Relaxed crystal structures

AsClF8 (C2/c), relaxed in r2SCAN+D4:
{"group": "C2/c", "cell": {"a": 8.134, "b": 7.767, "c": 9.859, "beta": 113.71}, "sites": [["As", "4a", 0, 0, 0], ["Cl", "4e", 0, 0.343, 0.25], ["F", "8f", 0.0738, 0.1646, 0.6267], ["F", "8f", 0.0713, 0.4799, 0.1674], ["F", "8f", 0.1152, 0.1514, 0.1429], ["F", "8f", 0.1909, 0.022, 0.4657]]}

AsCl3 (P212121), relaxed in r2SCAN+D4:
{"group": "P2_12_12_1", "cell": {"a": 9.485, "b": 11.41, "c": 4.192}, "sites": [["As", "4a", 0.3027, 0.2875, 0.5071], ["Cl", "4a", 0.2973, 0.1219, 0.771], ["Cl", "4a", 0.1356, 0.3814, 0.7654], ["Cl", "4a", 0.4831, 0.3666, 0.7529]]}

AsCl2F (P21/m), relaxed in r2SCAN+D4:
{"group": "P2_1/m", "cell": {"a": 4.587, "b": 10.148, "c": 4.524, "beta": 93.56}, "sites": [["As", "2e", 0.2381, 0.25, -0.0416], ["F", "2e", 0.6153, 0.25, -0.0845], ["Cl", "4f", 0.2476, 0.087, 0.2761]]}

SbAsCl2F6 (Pmmn), relaxed in r2SCAN+D4:
{"group": "Pmmn", "origin": 2, "cell": {"a": 7.088, "b": 8.393, "c": 6.277}, "sites": [["Sb", "2a", 0.25, 0.25, 0.0134], ["As", "2b", 0.25, 0.75, 0.7539], ["Cl", "4e", 0.25, 0.5575, 0.5335], ["F", "4e", 0.25, 0.0262, 0.032], ["F", "4f", 0.0518, 0.25, 0.8174], ["F", "4f", 0.0657, 0.25, 0.2451]]}

SbAsCl3F5 (P21/m), relaxed in r2SCAN+D4:
{"group": "P2_1/m", "cell": {"a": 6.556, "b": 8.587, "c": 7.168, "beta": 91.92}, "sites": [["Sb", "2e", 0.0203, 0.25, 0.2414], ["As", "2e", 0.2409, 0.25, 0.7691], ["Cl", "2e", 0.7906, 0.25, 0.4738], ["Cl", "4f", 0.4525, 0.0613, 0.7657], ["F", "2e", 0.245, 0.25, 0.0531], ["F", "2e", 0.2497, 0.25, 0.4162], ["F", "2e", 0.8406, 0.25, 0.0318], ["F", "4f", 0.0433, 0.0311, 0.2265]]}

SbAsClF7 (P-1), relaxed in r2SCAN+D4:
{"group": "P-1", "cell": {"a": 7.043, "b": 8.101, "c": 6.024, "alpha": 83.96, "beta": 89.08, "gamma": 91.07}, "sites": [["Sb", "2i", 0.2466, 0.2326, 0.029], ["As", "2i", 0.7426, 0.2364, 0.2464], ["Cl", "2i", 0.7629, 0.4063, 0.4896], ["F", "2i", 0.721, 0.0578, 0.4239], ["F", "2i", 0.429, 0.2433, 0.2687], ["F", "2i", 0.0523, 0.1931, 0.2642], ["F", "2i", 0.448, 0.276, 0.8246], ["F", "2i", 0.0575, 0.2189, 0.8179], ["F", "2i", 0.2842, 0.0025, 0.0514], ["F", "2i", 0.209, 0.4609, 0.0434]]}

SbAsClF7 (P-1), relaxed in r2SCAN+D4:
{"group": "P-1", "cell": {"a": 6.891, "b": 10.142, "c": 4.934, "alpha": 92.48, "beta": 87.46, "gamma": 84.73}, "sites": [["Sb", "2i", 0.2171, 0.2474, 0.0283], ["As", "2i", 0.7128, 0.3325, 0.2401], ["F", "2i", 0.6826, 0.3996, 0.5646], ["F", "2i", 0.7334, 0.171, 0.3273], ["F", "2i", 0.3901, 0.3208, 0.2862], ["F", "2i", 0.003, 0.3352, 0.288], ["F", "2i", 0.4323, 0.1915, 0.7923], ["F", "2i", 0.0102, 0.2099, 0.8086], ["Cl", "2i", 0.2194, 0.055, 0.2482], ["F", "2i", 0.208, 0.4161, 0.8785]]}
